Relaxed structures: amorphous SiO2/HfO2 with an oxide layer of 75% Te and 25% Nb

Each slab has the added oxide between SiO2 below and HfO2 above. Learned potentials melted, quenched and relaxed it. DFT then relaxed only its middle, for up to 12 steps.

A slab (Hf24Nb2O113Si24Te6), relaxed in r2SCAN:
169
Lattice="10.5 0 0 0 10.5 0 0 0 30" pbc="T T F"
O 4.05 3.231 5.207
O 6.595 4.036 5.279
O 1.349 4.02 5.459
O 7.47 6.649 5.47
O 6.12 1.372 5.616
O 5.039 7.69 5.625
O 3.249 5.728 5.689
Si 5.555 2.891 5.791
O 6.96 9.418 5.826
Si 2.902 4.169 5.939
O 9.084 4.483 5.878
Si 7.578 5.099 6.043
Si 6.583 7.89 6.106
O 8.576 0.774 6.298
Si 0.034 3.964 6.444
Si 3.808 7.034 6.453
Si 7.029 0.372 6.552
O 2.605 8.134 6.563
O 0.008 2.388 6.831
O 0.534 10.145 6.795
Si 9.966 0.881 7.108
O 5.448 2.96 7.398
Si 1.488 8.949 7.449
O 2.979 3.756 7.53
O 0.316 5.029 7.635
O 6.995 5.216 7.579
O 6.71 7.757 7.73
O 4.504 6.445 7.827
O 0.514 7.755 8.005
O 6.599 0.377 8.177
Si 6.077 6.374 8.297
Si 4.164 3.02 8.355
O 2.411 9.719 8.535
O 9.461 0.794 8.637
Si 0.559 6.25 8.646
O 3.743 1.508 8.763
O 9.662 6.203 9.428
Si 2.723 0.453 9.519
O 7.569 2.372 9.616
O 1.83 6.107 9.609
Si 6.934 0.833 9.686
O 4.358 3.894 9.708
O 1.347 1.275 9.827
O 6.358 6.356 9.886
Si 10.27 0.968 10.087
O 7.705 10.056 10.363
O 5.689 1.046 10.726
O 10.186 10.02 10.849
Si 8.251 3.103 10.933
O 3.171 10.141 10.879
O 9.647 2.212 10.967
Si 9.343 6.153 10.987
O 4.817 8.074 11.028
O 8.531 4.719 11.132
Si 1.774 6.104 11.239
Si 4.029 4.177 11.268
Si 5.697 6.75 11.309
O 8.774 7.673 11.271
Si 8.78 9.31 11.326
O 2.537 4.721 11.633
O 2.386 7.54 11.715
Si 3.494 8.759 11.663
O 4.929 5.413 11.752
O 0.258 6.009 11.792
Si 5.754 1.905 12.117
O 7.109 2.838 12.052
O 4.411 2.873 12.132
O 6.606 7.006 12.649
O 8.485 9.763 12.835
O 3.745 9.124 13.24
O 5.815 1.073 13.461
Te 6.498 5.818 14.187
O 8.402 5.987 14.343
O 4.275 6.492 14.341
Si 8.845 9.956 14.392
O 9.98 0.686 14.455
O 2.244 1.298 14.827
O 7.583 3.056 14.818
Te 3.349 8.028 14.762
O 9.458 8.576 14.97
O 7.592 0.014 15.225
Nb 6.583 1.716 15.216
O 4.758 2.619 15.311
Te 2.925 2.991 15.288
O 0.651 3.161 15.632
O 6.6 6.96 15.691
O 4.587 8.873 15.887
Te 0.296 1.312 16.047
Nb 8.893 6.976 15.985
O 0.037 6.12 16.191
O 9.319 2.249 16.962
O 6.545 1.723 17.149
Hf 10.105 4.299 17.125
Te 3.788 0.623 17.219
O 2.795 2.307 17.161
O 8.078 8.296 17.195
O 8.386 5.444 17.259
Hf 5.946 8.18 17.334
O 2.353 9.893 17.399
O 1.074 4.288 18.436
O 6.299 9.777 18.407
Hf 7.827 2.09 18.593
O 4.372 7.746 18.649
O 6.724 3.825 18.945
O 6.743 7.092 18.94
O 8.964 0.257 19.045
O 9.21 3.717 18.986
O 3.876 0.388 19.086
O 1.672 7.263 19.149
Te 2.748 5.292 19.234
O 9.308 7.209 19.173
Hf 2.745 8.932 19.247
Hf 8.073 8.907 19.304
O 3.783 3.686 19.399
Hf 7.942 5.443 19.409
O 1.079 1.889 20.085
O 6.598 1.672 20.17
O 1.186 9.327 20.42
Hf 5.402 3.524 20.513
Hf 0.144 3.589 20.484
Hf 5.409 7.24 20.547
Hf 5.343 0.188 20.573
Hf 10.379 0.411 20.572
Hf 0.191 7.268 20.554
O 1.429 5.259 20.691
O 6.48 5.461 20.839
O 6.602 8.975 20.789
O 3.927 5.795 20.866
O 3.97 8.958 20.947
O 9.339 5.449 20.982
O 9.292 8.956 21.016
O 9.239 2.079 21.078
O 4.294 1.891 21.16
O 5.21 0.239 22.671
O 10.458 0.239 22.665
O 5.207 3.735 22.672
O 10.456 3.736 22.667
O 5.205 7.233 22.666
O 10.454 7.234 22.66
O 2.68 0.238 22.865
O 7.927 0.234 22.862
O 2.677 3.736 22.866
O 7.926 3.733 22.865
O 2.673 7.236 22.855
O 7.925 7.235 22.854
Hf 9.042 1.985 23.149
Hf 3.791 5.487 23.15
Hf 9.041 5.485 23.144
Hf 3.791 8.985 23.147
Hf 9.041 8.984 23.142
Hf 3.794 1.988 23.156
Hf 1.202 7.235 24.247
Hf 6.454 7.233 24.25
Hf 1.204 0.234 24.253
Hf 6.455 0.232 24.256
Hf 1.202 3.736 24.255
Hf 6.455 3.734 24.257
O 5.156 1.988 24.636
O 10.405 1.987 24.627
O 5.155 5.488 24.627
O 10.403 5.49 24.623
O 5.157 8.983 24.622
O 10.406 8.986 24.617
O 2.347 1.986 24.68
O 7.599 1.982 24.676
O 2.346 5.488 24.674
O 7.599 5.486 24.671
O 2.348 8.982 24.672
O 7.6 8.981 24.672

A slab (Hf24Nb2O113Si24Te6), relaxed in r2SCAN:
169
Lattice="10.5 0 0 0 10.5 0 0 0 30" pbc="T T F"
O 5.556 5.339 5.32
O 2.915 6.08 5.347
O 4.749 7.971 5.441
O 3.831 10.454 5.359
O 6.627 9.704 5.463
O 1.243 9.675 5.594
Si 4.431 6.442 5.825
O 7.293 3.114 5.872
O 9.223 9.119 5.862
Si 5.069 9.499 5.899
O 1.045 4.351 5.981
O 0.517 7.113 5.979
Si 2.395 0.167 6.157
O 1.891 1.73 6.212
Si 1.555 5.878 6.236
O 9.864 2.401 6.283
Si 6.113 4.17 6.318
Si 0.204 8.68 6.37
Si 7.862 9.688 6.54
Si 0.844 2.901 6.717
Si 8.362 2.306 6.849
O 4.822 3.277 6.791
O 8.015 0.734 7.029
O 4.457 6.346 7.439
O 5.171 9.845 7.498
O 2.683 10.059 7.644
O 6.718 4.893 7.657
O 1.917 5.953 7.817
O 7.599 8.615 7.755
O 0.293 8.938 7.978
O 8.348 3.036 8.32
O 0.941 3.118 8.33
Si 4.509 2.993 8.37
Si 3.371 5.82 8.502
Si 4.021 10.445 8.48
O 3.85 1.557 8.569
Si 7.117 3.914 8.901
O 3.652 4.265 8.92
O 5.889 2.92 9.219
Si 7.611 8.598 9.364
Si 0.197 8.543 9.58
O 3.534 6.821 9.744
O 6.733 7.335 9.847
Si 0.789 3.066 9.932
O 9.121 8.49 9.919
O 4.037 9.785 9.907
O 7.01 9.952 10.039
O 7.406 4.817 10.223
O 0.757 7.162 10.269
O 0.94 9.791 10.29
O 1.747 1.871 10.503
O 9.81 2.631 10.489
O 1.163 4.541 10.462
Si 6.785 6.143 10.946
Si 1.37 0.489 11.278
Si 1.108 5.932 11.303
Si 3.907 6.784 11.32
O 5.259 5.896 11.475
Si 4.083 9.825 11.51
Si 6.958 10.39 11.601
O 7.947 1.168 11.82
Si 9.4 1.912 11.887
O 4.179 8.267 11.943
O 5.389 0.176 11.966
O 2.576 6.166 11.996
O 2.717 0.014 12.073
O 0.084 0.82 12.227
O 7.703 6.619 12.182
O 0.08 5.697 12.528
O 7.408 9.2 12.588
O 9.366 3.037 13.039
Si 7.663 7.777 13.34
O 9.177 7.894 13.944
Nb 9.841 4.659 13.969
O 6.546 7.378 14.432
O 8.152 5.077 14.555
O 6.307 1.672 14.903
O 1.079 8.912 14.858
Te 7.914 0.853 15.003
O 3.563 1.83 15.004
O 0.527 3.95 15.097
O 5.069 4.293 15.138
Te 2.979 10.493 15.244
O 0.026 6.27 15.514
O 7.417 9.61 15.505
Te 10.09 8.174 15.615
Hf 6.607 5.536 15.764
O 4.601 9.694 15.839
Te 4.713 2.825 16.231
Te 1.727 5.471 16.344
O 5.038 6.892 16.409
Nb 6.016 8.425 16.393
O 8.441 1.194 16.793
O 7.569 7.11 16.851
O 2.385 0.298 16.968
O 3.192 3.728 17.044
O 7.176 4.096 16.972
O 1.828 7.202 17.298
O 1.03 4.735 17.926
O 6.342 8.917 18.225
Te 7.892 0.768 18.631
O 6.516 2.078 18.675
O 6.273 5.694 18.828
O 9.082 8.782 18.772
O 3.845 9.1 18.847
O 3.9 2.074 18.893
O 9 2.33 18.925
Hf 7.522 4.055 18.904
O 8.892 5.61 18.886
Hf 2.707 0.362 18.971
Hf 7.661 7.336 18.951
Hf 2.534 3.712 19.086
O 3.414 5.657 19.104
Hf 2.514 7.558 19.147
O 1.369 1.836 19.347
O 1.374 9.453 19.487
O 0.913 7.137 20.274
Hf 5.196 2.066 20.431
O 0.977 4.048 20.447
Hf 5.002 5.648 20.391
Hf 10.17 5.581 20.433
Hf 10.169 8.955 20.376
Hf 5.166 9.139 20.416
O 6.305 0.302 20.484
Hf 10.291 2.302 20.48
O 6.201 3.849 20.493
O 6.269 7.487 20.513
O 9.421 0.377 20.794
O 3.712 0.356 20.864
O 3.716 3.798 20.859
O 8.944 3.88 20.91
O 8.922 7.31 20.908
O 3.742 7.439 20.901
O 4.9 2.111 22.539
O 10.15 2.111 22.541
O 4.901 5.612 22.541
O 10.151 5.611 22.543
O 4.902 9.108 22.541
O 10.154 9.105 22.546
O 2.373 2.119 22.735
O 7.622 2.11 22.733
O 2.372 5.621 22.737
O 7.624 5.614 22.737
O 2.373 9.116 22.736
O 7.625 9.11 22.736
Hf 3.488 0.367 23.022
Hf 8.739 0.361 23.023
Hf 3.488 3.869 23.023
Hf 8.738 3.862 23.023
Hf 3.491 7.368 23.025
Hf 8.742 7.362 23.028
Hf 0.903 2.117 24.125
Hf 6.151 2.11 24.123
Hf 0.903 5.617 24.129
Hf 6.153 5.611 24.126
Hf 0.905 9.115 24.13
Hf 6.154 9.11 24.126
O 2.049 0.368 24.547
O 4.856 0.365 24.497
O 7.298 0.361 24.548
O 10.107 0.367 24.498
O 2.049 3.869 24.549
O 4.857 3.865 24.497
O 7.298 3.859 24.547
O 10.107 3.867 24.499
O 4.861 7.362 24.499
O 10.111 7.362 24.504
O 2.055 7.369 24.556
O 7.303 7.362 24.554

A slab (Hf24Nb2O113Si24Te6), relaxed in r2SCAN:
169
Lattice="10.5 0 0 0 10.5 0 0 0 30" pbc="T T F"
O 7.792 6.409 5.31
O 9.318 0.576 5.423
O 5.131 6.697 5.418
O 0.735 9.336 5.447
O 4.4 3.028 5.5
O 6.5 4.325 5.463
O 9.634 3.344 5.594
O 7.236 1.981 5.748
O 1.735 3.892 5.685
O 2.828 7.731 5.707
O 10.344 5.91 5.801
Si 6.416 5.857 5.884
Si 8.843 1.992 6.084
Si 5.953 2.95 6.065
O 9.013 8.357 6.063
Si 0.259 4.372 6.204
Si 9.833 9.723 6.16
Si 9.035 6.769 6.265
Si 2.049 9.017 6.305
Si 3.193 3.701 6.413
O 2.794 10.474 6.412
Si 3.943 6.858 6.52
O 3.531 5.275 6.894
O 3.059 2.506 7.535
O 6.294 5.914 7.514
O 9.304 1.963 7.652
O 5.747 2.725 7.654
Si 2.815 0.906 7.765
O 0.318 4.396 7.832
O 8.743 6.346 7.838
O 4.352 7.884 7.757
O 1.593 8.544 7.787
O 9.842 10.011 7.76
Si 10.226 0.905 8.487
O 1.346 0.961 8.456
Si 7.461 5.685 8.616
O 3.918 0.04 8.65
O 7.516 4.09 8.933
Si 4.327 9.004 8.999
Si 6.183 3.104 9.143
O 1.637 6.343 9.056
Si 0.991 4.881 9.247
Si 1.691 7.922 9.258
O 4.996 4.026 9.727
O 2.27 4.02 9.787
O 5.698 9.4 9.828
O 6.862 6.486 9.863
O 3.116 8.395 9.936
O 9.89 0.989 10.038
O 6.26 1.69 9.96
O 0.432 8.396 10.131
O 10.322 4.959 10.382
Si 3.662 4.122 10.629
Si 6.276 0.214 10.682
O 7.804 10.468 11.062
O 8.43 8.003 11.157
Si 7.354 6.82 11.345
Si 9.264 0.511 11.438
O 3.735 5.59 11.351
Si 9.998 8.256 11.439
O 3.851 2.912 11.687
Si 9.812 5.399 11.872
O 8.194 5.564 11.905
O 1.207 2.392 12.038
O 10.072 9.738 12.107
O 5.537 0.167 12.153
O 10.484 6.883 12.213
O 6.076 7.185 12.288
O 9.189 1.775 12.431
Te 4.191 6.835 12.722
Si 10.419 2.696 12.978
O 10.081 4.273 12.956
Te 2.812 2.416 13.222
O 2.382 4.114 13.789
Te 5.948 9.915 13.941
O 4.526 5.805 14.164
O 7.724 9.204 14.224
O 0.36 2.222 14.444
O 6.378 1.111 14.625
O 4.347 2.953 14.741
O 3.236 8.441 14.738
Te 1.242 7.844 14.945
O 4.05 0.452 15.23
O 9.714 7.228 15.229
O 1.855 6.192 15.407
Si 5.077 1.741 15.528
Hf 3.302 4.71 15.685
Te 8.099 7.94 15.826
Te 0.296 2.216 16.436
Nb 3.619 9.433 16.378
O 1.821 3.448 16.581
O 9.363 3.366 16.596
O 4.99 4.655 16.65
O 1.596 8.766 16.578
O 5.463 9.074 16.607
O 8.879 9.255 16.819
O 5.434 1.969 17.021
O 2.952 0.093 17.684
O 2.975 5.554 18.032
Hf 5.604 3.698 18.243
O 7.31 5.005 18.303
O 3.679 8.225 18.337
O 0.305 2.51 18.511
O 7.346 2.518 18.538
O 0.128 5.059 18.506
O 7.323 7.736 18.462
O 0.013 10.328 18.527
O 0.018 7.864 18.598
O 7.296 10.217 18.62
O 3.655 2.932 18.689
Hf 8.932 3.865 18.715
Hf 5.657 8.982 18.716
Hf 1.707 9.126 18.749
Hf 1.89 3.999 18.793
Nb 8.943 9.168 18.956
O 5.244 5.3 19.726
O 5.181 0.084 19.823
Hf 3.572 6.491 19.752
Hf 7.084 6.292 19.914
Hf 7.124 1.239 20.004
Hf 3.652 1.422 19.995
Hf 0.128 6.407 20.012
O 1.999 0.1 20.121
Hf 0.198 1.211 20.069
O 1.953 5.335 20.34
O 8.863 5.321 20.265
O 8.937 0.023 20.372
O 5.481 2.523 20.443
O 9.002 2.579 20.426
O 5.442 7.778 20.351
O 1.92 7.86 20.352
O 1.858 2.611 20.483
O 8.873 7.887 20.452
O 0.168 1.437 22.107
O 3.665 1.438 22.107
O 7.166 1.439 22.108
O 0.167 6.689 22.099
O 3.668 6.69 22.099
O 7.169 6.69 22.1
O 0.168 3.964 22.297
O 3.664 3.964 22.294
O 7.166 3.966 22.296
O 0.167 9.216 22.296
O 3.672 9.217 22.296
O 7.17 9.219 22.293
Hf 1.916 2.847 22.589
Hf 5.415 2.85 22.586
Hf 8.916 2.849 22.588
Hf 1.92 8.101 22.579
Hf 5.42 8.101 22.58
Hf 8.918 8.101 22.582
Hf 0.168 0.184 23.69
Hf 3.67 0.185 23.689
Hf 7.169 0.185 23.69
Hf 0.169 5.437 23.684
Hf 3.666 5.437 23.682
Hf 7.167 5.438 23.684
O 1.915 1.478 24.065
O 5.413 1.482 24.062
O 8.919 1.48 24.062
O 1.918 4.287 24.114
O 5.415 4.292 24.108
O 8.916 4.29 24.111
O 1.916 6.73 24.052
O 5.418 6.733 24.054
O 8.92 6.731 24.056
O 1.92 9.535 24.109
O 5.422 9.538 24.111
O 8.916 9.536 24.114

A slab (Hf24Nb2O113Si24Te6), relaxed in r2SCAN:
169
Lattice="10.5 0 0 0 10.5 0 0 0 30" pbc="T T F"
O 3.676 7.601 5.231
O 5.307 5.463 5.446
O 3.082 10.198 5.365
O 2.122 2.226 5.527
O 2.661 4.949 5.521
O 0.123 4.007 5.723
O 5.762 9.239 5.738
Si 3.829 6.07 5.828
Si 4.127 9.036 5.91
O 0.396 0.261 5.955
O 7.866 4.524 5.98
O 7.292 7.121 5.971
O 8.358 9.813 6.035
Si 1.979 0.696 6.103
O 8.884 2.026 6.081
Si 1.704 3.715 6.084
Si 6.698 5.622 6.327
Si 9.169 3.607 6.405
Si 7.172 8.71 6.404
Si 9.377 0.523 6.533
O 3.804 6.419 7.411
O 4.008 9.13 7.527
O 2.336 0.606 7.698
O 1.901 3.538 7.687
O 6.119 5.39 7.879
O 9.402 3.874 7.99
O 7.287 8.563 8.037
O 9.405 0.626 8.16
O 8.967 6.445 8.274
Si 3.455 10.267 8.522
Si 4.685 5.792 8.602
Si 9.754 5.168 8.895
O 0.86 5.498 8.947
Si 8.414 7.812 8.948
O 4.608 0.813 9.045
Si 2.035 4.36 9.06
O 9.713 8.753 9.146
O 3.623 4.705 9.219
Si 9.615 10.324 9.533
O 2.796 9.48 9.754
O 5.021 6.698 9.887
O 0.451 0.275 10.302
O 1.592 3.578 10.392
O 9.252 4.925 10.405
O 7.745 7.516 10.363
O 8.404 10.49 10.62
Si 4.768 1.143 10.659
O 3.419 1.918 11.045
O 6.064 1.974 11.121
Si 3.238 9.352 11.298
Si 4.657 6.794 11.465
O 4.624 10.203 11.459
Si 2.203 2.768 11.642
O 3.404 7.796 11.653
Si 0.763 0.322 11.898
Si 7.45 7.45 11.937
Si 8.916 4.76 11.979
O 8.14 3.361 12.143
O 4.375 5.397 12.191
O 5.877 7.506 12.217
O 2.031 9.875 12.233
Si 8.45 10.266 12.245
O 1.051 1.84 12.264
Si 6.911 2.338 12.505
O 8.043 6.054 12.468
O 8.033 8.762 12.663
O 9.992 10.331 12.743
O 7.559 0.894 12.949
O 2.669 3.609 12.891
O 10.283 4.934 12.877
Te 0.568 6.746 13.064
Si 3.388 4.93 13.409
O 2.258 6.094 13.535
O 6.014 2.938 13.658
O 0.177 7.377 14.695
O 4.009 4.67 14.842
Te 4.694 9.021 14.918
O 2.976 8.325 15.092
Hf 5.729 3.499 15.603
O 6.472 5.349 15.809
O 5.809 7.908 15.866
O 1.56 0.58 16.224
O 3.93 2.527 16.187
O 4.434 10.345 16.22
O 1.432 5.484 16.265
O 6.681 1.89 16.379
O 8.854 3.792 16.594
Hf 2.084 7.285 16.586
Te 10.422 10.427 16.732
Hf 2.954 4.328 16.794
Te 9.298 5.505 16.944
O 3.841 6.41 16.972
O 0.619 8.718 17.059
Te 6.564 0.279 17.329
Nb 5.839 6.332 17.373
Hf 3.156 1.151 17.451
O 5.013 4.279 17.486
O 1.731 2.862 17.552
O 7.769 6.127 17.888
O 5.123 0.66 18.472
O 5.97 7.929 18.543
O 10.285 0.066 18.616
O 10.119 5.218 18.735
O 2.104 7.436 18.667
O 7.61 0.891 18.799
O 2.366 10.226 18.826
O 2.693 4.828 18.894
O 9.722 7.989 19.118
O 9.63 2.648 19.217
O 3.321 2.195 19.373
Hf 0.959 3.582 19.364
O 5.772 5.576 19.356
Nb 0.854 8.737 19.357
Hf 4.525 3.917 19.49
Te 7.87 3.446 19.559
O 5.891 2.723 20.189
Hf 6.025 7.226 20.429
Hf 9.593 0.931 20.497
Hf 2.615 0.73 20.572
Hf 6.291 0.782 20.551
O 0.984 2.019 20.649
Hf 2.631 6.311 20.556
Hf 9.569 6.446 20.552
O 4.106 7.557 20.822
O 8.273 4.754 20.871
O 7.922 7.378 20.933
O 0.931 7.482 20.885
O 0.825 10.034 20.948
O 8.023 2.167 20.994
O 0.928 4.88 20.963
O 7.938 10.164 21.031
O 4.466 10.445 21.026
O 4.033 4.8 21.119
O 2.641 0.818 22.674
O 6.141 0.821 22.668
O 9.632 0.82 22.67
O 2.643 6.069 22.678
O 6.145 6.072 22.68
O 9.634 6.07 22.682
O 2.645 3.541 22.867
O 6.142 3.543 22.872
O 9.64 3.544 22.87
O 2.644 8.79 22.869
O 6.147 8.79 22.873
O 9.643 8.79 22.87
Hf 0.894 4.657 23.159
Hf 4.394 4.657 23.16
Hf 7.891 4.66 23.163
Hf 0.893 9.905 23.155
Hf 4.396 9.904 23.154
Hf 7.893 9.906 23.154
Hf 2.643 2.068 24.257
Hf 6.142 2.066 24.257
Hf 9.639 2.069 24.256
Hf 2.644 7.32 24.262
Hf 6.145 7.319 24.266
Hf 9.643 7.32 24.266
O 0.886 0.773 24.626
O 4.395 0.77 24.627
O 7.888 0.773 24.628
O 0.894 6.023 24.633
O 4.394 6.022 24.636
O 7.891 6.023 24.644
O 0.894 3.213 24.679
O 4.391 3.212 24.686
O 7.891 3.215 24.686
O 0.894 8.466 24.684
O 4.394 8.465 24.684
O 7.896 8.468 24.688

A slab (Hf24Nb2O113Si24Te6), relaxed in r2SCAN:
169
Lattice="10.5 0 0 0 10.5 0 0 0 30" pbc="T T F"
O 2.317 4.683 5.196
O 4.77 3.497 5.389
O 10.159 4.002 5.358
O 4.715 6.122 5.466
O 7.372 3.883 5.748
Si 3.841 4.795 5.788
O 1.594 2.268 5.97
Si 1.159 3.825 5.984
O 6.919 7.622 6
O 6.469 1.469 6.221
O 2.811 0.039 6.342
Si 6.066 3.047 6.272
Si 8.874 3.632 6.31
O 8.157 9.908 6.343
Si 5.41 7.195 6.476
O 4.389 8.449 6.544
O 8.982 2.022 6.603
O 9.612 7.793 6.756
Si 7.846 0.887 6.899
Si 8.081 8.376 6.884
Si 2.26 1.358 7.118
Si 3.17 9.232 7.235
O 3.602 4.779 7.387
O 1.856 8.238 7.402
O 1.033 4.197 7.571
O 8.996 4.578 7.632
O 5.712 3.369 7.844
O 3.384 2.216 7.931
Si 0.318 7.854 7.877
O 5.585 6.609 7.991
O 1.217 0.791 8.221
Si 4.162 3.597 8.33
O 7.567 8.204 8.443
O 7.768 0.681 8.484
Si 10.361 4.846 8.485
O 3.718 9.927 8.611
O 0.245 6.421 8.651
O 10.392 9.069 8.854
Si 6.582 7.161 9.143
Si 0.533 10.463 9.41
O 4.074 3.882 9.894
O 10.287 4.11 9.931
O 7.454 6.008 9.864
Si 8.234 0.953 9.994
O 9.816 0.671 10.15
Si 3.335 10.14 10.202
O 8.153 2.554 10.323
O 5.726 7.87 10.314
O 1.753 10.389 10.456
O 4.259 0.826 10.81
O 7.319 0.106 11.009
Si 9.287 3.464 11.045
O 3.722 6.226 10.969
O 3.454 8.798 11.084
Si 4.318 4.749 11.225
Si 4.472 7.613 11.303
Si 7.322 5.612 11.437
O 5.896 4.857 11.587
O 8.522 4.641 11.828
Te 5.795 1.137 11.999
O 10.018 2.644 12.225
O 7.537 6.892 12.405
O 3.599 4.053 12.479
O 4.99 7.544 12.845
O 5.514 10.109 12.984
Te 6.651 8.238 13.477
O 5.045 2.138 13.616
O 0.326 0.663 13.68
Si 10.091 2.092 13.742
Si 4.276 3.514 13.857
O 8.579 1.833 14.433
O 5.176 4.757 14.444
Te 1.785 10.027 14.466
O 0.312 3.244 14.657
O 3.063 3.117 14.849
O 0.358 8.762 14.891
O 6.42 7.245 15.078
O 8.373 9.733 15.747
O 1.726 0.981 15.761
O 2.005 5.533 15.924
O 2.804 9.215 15.901
Si 2.796 2.164 16.105
Te 5.819 5.567 16.055
Nb 0.671 4.38 16.152
O 9.408 5.201 16.236
O 6.511 1.12 16.339
Te 8.342 1.214 16.261
Te 9.711 8.562 16.413
O 4.016 1.398 16.797
O 4.403 6.496 16.784
O 4.737 3.98 17.047
O 7.544 3.27 17.062
O 1.994 3.118 17.157
Si 8.775 4.254 17.438
O 0.038 9.822 17.47
O 10.072 3.254 17.59
Hf 3.34 9.995 17.617
O 5.09 9.156 17.822
Hf 5.691 2.361 17.883
Hf 3.211 5.209 17.902
O 1.173 5.25 18.245
O 8.493 5.189 18.696
O 2.357 8.58 18.818
O 2.151 0.736 18.932
O 7.32 0.677 18.973
O 4.81 0.951 19.126
O 7.275 8.266 19.069
Hf 1.028 2.753 19.273
O 10.152 7.831 19.339
Nb 6.054 9.699 19.334
O 3.206 3.739 19.355
O 6.09 3.745 19.412
Hf 0.618 9.777 19.523
O 10.159 1.204 19.576
O 3.924 6.206 19.631
Hf 0.196 5.909 19.867
O 10.219 3.935 20.23
Hf 7.928 4.474 20.561
Hf 3.124 7.858 20.567
Hf 8.497 8.039 20.645
O 4.522 9.384 20.57
Hf 8.462 0.866 20.67
Hf 3.408 1.024 20.741
Hf 4.665 4.33 20.72
O 9.644 9.662 20.941
O 9.077 6.157 21.042
O 1.797 2.266 21.075
O 6.455 5.712 21.144
O 1.661 6.394 21.077
O 1.894 9.582 21.126
O 7.114 9.704 21.143
O 7.576 2.572 21.16
O 4.56 2.493 21.346
O 2.999 0.822 22.777
O 8.251 0.815 22.785
O 2.997 4.323 22.781
O 8.248 4.32 22.785
O 2.993 7.83 22.779
O 8.245 7.819 22.784
O 0.474 0.822 22.972
O 5.725 0.821 22.978
O 0.472 4.323 22.973
O 5.725 4.322 22.979
O 0.469 7.824 22.973
O 5.72 7.822 22.976
Hf 1.59 2.573 23.262
Hf 6.84 2.571 23.271
Hf 1.586 6.075 23.264
Hf 6.837 6.073 23.269
Hf 1.589 9.573 23.261
Hf 6.838 9.571 23.269
Hf 4.253 0.82 24.363
Hf 9.508 0.819 24.365
Hf 4.253 4.321 24.366
Hf 9.505 4.32 24.366
Hf 4.25 7.823 24.364
Hf 9.503 7.821 24.365
O 2.961 2.574 24.734
O 8.214 2.573 24.74
O 2.958 6.077 24.735
O 8.211 6.073 24.739
O 2.96 9.578 24.735
O 8.211 9.57 24.741
O 0.154 2.57 24.786
O 5.401 2.571 24.791
O 0.151 6.072 24.788
O 5.398 6.072 24.791
O 0.153 9.572 24.788
O 5.401 9.569 24.791
